Relaxed surfaces of BiTh4Ge3 (I4/mmm)

Miller indices refer to the conventional cell with roughly a = 6.2 Å, c = 12.3 Å. A slab's termination, or an adsorbate's site, needn't be the most stable one. Unless it was free, the lattice is the bulk crystal's, which may come from another functional.

A (001) slab (3 Bi, 9 Ge and 12 Th atoms), relaxed in r2SCAN+rVV10 with the first 8 atoms held:
24
Lattice="6.1893 0 0 0 6.1893 0 0 0 31.161" pbc="T T F"
Th 3.095 3.095 13.978
Ge 3.095 0 14.099
Ge 0 3.095 14.099
Th 0 0 14.221
Ge 0 0 17.183
Th 3.095 0 17.183
Th 0 3.095 17.183
Bi 3.095 3.095 17.183
Th 0 0 7.902
Ge 3.095 0 7.966
Ge 0 3.095 7.966
Th 3.095 3.095 8.096
Bi 0 0 11.008
Th 3.095 0 11.044
Th 0 3.095 11.044
Ge 3.095 3.095 11.002
Th 0 0 20.185
Ge 3.095 0 20.226
Ge 0 3.095 20.226
Th 3.095 3.095 20.373
Th 3.095 0 23.136
Th 0 3.095 23.136
Ge 3.095 3.095 23.339
Bi 0 0 23.793
